Relaxed structures: P63/mmc MoTe2(0001) on F-43m SiC(110)

5 cells of MoTe2(0001) on 4 of SiC(110), with [1-100] along [1-10]; the film is strained by +0.2% and −1.8% in the plane and +0.9% along its normal. The learned potential PET-MAD placed the film on the substrate, for up to three pairs of terminations. DFT then relaxed up to 6 Å on each side of the interface, with the rest of the substrate held and the rest of the film rigid, and the same atoms of each slab alone.

The interface (48 C, 20 Mo, 48 Si and 40 Te atoms), relaxed in r2SCAN+rVV10:
156
Lattice="-6.1523 0 0 -3.0762 -8.7007 0 0 0 60.48" pbc="T T F"
C -6.155 -7.572 7.879
C -3.079 -7.572 7.879
C -6.155 -3.221 7.879
C -3.079 -3.221 7.879
Si -7.694 -6.748 8.117
Si -4.618 -6.748 8.117
Si -4.618 -2.398 8.117
Si -1.542 -2.398 8.117
Si -6.154 -8.698 9.348
Si -3.077 -8.698 9.348
Si -6.153 -4.348 9.348
Si -3.077 -4.348 9.348
C -7.692 -5.41 9.386
C -4.616 -5.41 9.386
C -4.616 -1.059 9.386
C -1.54 -1.059 9.386
C -6.154 -7.616 10.93
C -3.078 -7.616 10.93
C -6.154 -3.266 10.93
C -3.078 -3.266 10.93
Si -7.692 -6.528 10.957
Si -4.616 -6.528 10.957
Si -4.616 -2.178 10.957
Si -1.539 -2.178 10.957
Si -6.153 -8.698 12.471
Si -3.077 -8.698 12.471
C -7.692 -5.434 12.475
C -4.616 -5.434 12.475
Si -6.153 -4.348 12.471
Si -3.077 -4.348 12.471
C -4.616 -1.084 12.475
C -1.54 -1.084 12.475
C -6.152 -7.613 14.01
C -3.076 -7.613 14.01
Si -7.69 -6.526 14.01
Si -4.614 -6.526 14.01
C -6.152 -3.263 14.01
C -3.076 -3.263 14.01
Si -4.614 -2.175 14.01
Si -1.538 -2.175 14.01
C -7.69 -5.438 15.548
C -4.614 -5.438 15.548
Si -6.152 -4.35 15.548
Si -3.076 -4.35 15.548
C -4.614 -1.088 15.548
C -1.538 -1.088 15.548
Si -3.076 0 15.548
Si 0 0 15.548
C -6.152 -7.613 17.086
C -3.076 -7.613 17.086
Si -7.69 -6.526 17.086
Si -4.614 -6.526 17.086
C -6.152 -3.263 17.086
C -3.076 -3.263 17.086
Si -4.614 -2.175 17.086
Si -1.538 -2.175 17.086
C -7.69 -5.438 18.624
C -4.614 -5.438 18.624
Si -6.152 -4.35 18.624
Si -3.076 -4.35 18.624
C -4.614 -1.088 18.624
C -1.538 -1.088 18.624
Si -3.076 0 18.624
Si 0 0 18.624
C -6.153 -7.609 20.167
C -3.076 -7.611 20.166
Si -7.692 -6.522 20.166
Si -4.614 -6.522 20.167
C -6.153 -3.258 20.162
C -3.077 -3.261 20.17
Si -4.614 -2.171 20.167
Si -1.54 -2.171 20.166
C -7.692 -5.446 21.703
C -4.615 -5.447 21.706
Si -6.154 -4.36 21.682
Si -3.077 -4.356 21.705
C -4.615 -1.092 21.705
C -1.54 -1.093 21.703
Si -3.077 -0.006 21.696
Si -0.002 -0.004 21.699
C -6.156 -3.236 23.243
C -6.156 -7.592 23.269
C -3.08 -7.584 23.266
Si -7.694 -6.522 23.286
Si -4.618 -6.521 23.29
C -3.08 -3.235 23.273
Si -4.621 -2.171 23.282
Si -1.54 -2.17 23.281
Si -6.159 -4.545 24.527
Si -3.079 -4.51 24.632
Si -6.158 -0.167 24.602
Si -3.081 -0.201 24.585
C -7.695 -5.406 24.752
C -4.622 -5.401 24.762
C -4.63 -1.064 24.755
C -1.535 -1.064 24.757
Te -3.104 -7.535 27.516
Te -6.178 -2.336 27.53
Te -6.174 -5.793 27.62
Te -3.103 -4.01 27.575
Te -3.105 -0.504 27.623
Mo -5.111 -7.497 29.405
Mo -2.076 -5.797 29.361
Mo -5.153 -4.028 29.386
Mo -2.041 -2.286 29.362
Mo -5.177 -0.568 29.358
Te -3.083 -7.523 31.193
Te -6.189 -5.771 31.189
Te -3.092 -4.033 31.162
Te -6.182 -2.294 31.19
Te -3.112 -0.557 31.164
Te -5.132 -7.512 34.694
Te -2.056 -5.772 34.694
Te -5.132 -4.032 34.694
Te -2.056 -2.292 34.694
Te -5.132 -0.552 34.694
Mo -3.088 -7.514 36.5
Mo -6.164 -5.773 36.5
Mo -3.088 -4.033 36.5
Mo -6.164 -2.293 36.5
Mo -3.088 -0.553 36.5
Te -5.133 -7.515 38.308
Te -2.056 -5.774 38.308
Te -5.133 -4.034 38.308
Te -2.056 -2.294 38.308
Te -5.133 -0.554 38.308
Te -3.091 -7.514 41.877
Te -6.168 -5.774 41.877
Te -3.091 -4.034 41.877
Te -6.168 -2.294 41.877
Te -3.091 -0.553 41.877
Mo -5.136 -7.514 43.683
Mo -2.06 -5.774 43.683
Mo -5.136 -4.034 43.683
Mo -2.06 -2.294 43.683
Mo -5.136 -0.553 43.683
Te -3.091 -7.514 45.489
Te -6.167 -5.774 45.489
Te -3.091 -4.034 45.489
Te -6.167 -2.294 45.489
Te -3.091 -0.554 45.489
Te -5.114 -7.509 48.976
Te -8.19 -5.769 48.976
Te -5.114 -4.029 48.976
Te -2.037 -2.289 48.976
Te -5.114 -0.549 48.976
Mo -3.071 -7.509 50.78
Mo -6.147 -5.769 50.78
Mo -3.071 -4.029 50.78
Mo -6.147 -2.289 50.78
Mo -3.071 -0.549 50.78
Te -5.113 -7.511 52.58
Te -8.189 -5.771 52.58
Te -5.113 -4.031 52.58
Te -2.037 -2.291 52.58
Te -5.113 -0.551 52.58

The strained slab of P63/mmc MoTe2(0001) alone (20 Mo and 40 Te atoms), relaxed in r2SCAN+rVV10:
60
Lattice="-6.1523 0 0 -3.0762 -8.7007 0 0 0 38.4" pbc="T T F"
Te -3.114 -7.504 6.708
Te -6.19 -5.764 6.708
Te -3.115 -4.023 6.709
Te -6.191 -2.284 6.709
Te -3.114 -0.543 6.708
Mo -5.16 -7.504 8.508
Mo -2.084 -5.763 8.508
Mo -5.16 -4.023 8.507
Mo -2.084 -2.283 8.508
Mo -5.16 -0.543 8.508
Te -3.115 -7.504 10.312
Te -6.191 -5.764 10.311
Te -3.116 -4.024 10.312
Te -6.191 -2.284 10.312
Te -3.115 -0.544 10.312
Te -5.138 -7.497 13.806
Te -2.061 -5.757 13.806
Te -5.138 -4.017 13.806
Te -2.061 -2.276 13.806
Te -5.138 -0.536 13.806
Mo -3.094 -7.498 15.612
Mo -6.17 -5.758 15.612
Mo -3.094 -4.018 15.612
Mo -6.17 -2.278 15.612
Mo -3.094 -0.537 15.612
Te -5.138 -7.499 17.42
Te -2.062 -5.759 17.42
Te -5.138 -4.019 17.42
Te -2.062 -2.279 17.42
Te -5.138 -0.538 17.42
Te -3.097 -7.498 20.989
Te -6.173 -5.758 20.989
Te -3.097 -4.018 20.989
Te -6.173 -2.278 20.989
Te -3.097 -0.538 20.989
Mo -5.142 -7.498 22.795
Mo -2.066 -5.758 22.795
Mo -5.142 -4.018 22.795
Mo -2.066 -2.278 22.795
Mo -5.142 -0.538 22.795
Te -3.097 -7.499 24.601
Te -6.173 -5.759 24.601
Te -3.097 -4.019 24.601
Te -6.173 -2.279 24.601
Te -3.097 -0.538 24.601
Te -5.119 -7.494 28.088
Te -2.043 -5.754 28.088
Te -5.119 -4.014 28.088
Te -2.043 -2.274 28.088
Te -5.119 -0.533 28.088
Mo -3.077 -7.494 29.892
Mo -6.153 -5.754 29.892
Mo -3.077 -4.013 29.892
Mo -6.153 -2.273 29.892
Mo -3.077 -0.533 29.892
Te -5.118 -7.496 31.692
Te -2.042 -5.756 31.692
Te -5.118 -4.016 31.692
Te -2.042 -2.275 31.692
Te -5.118 -0.535 31.692
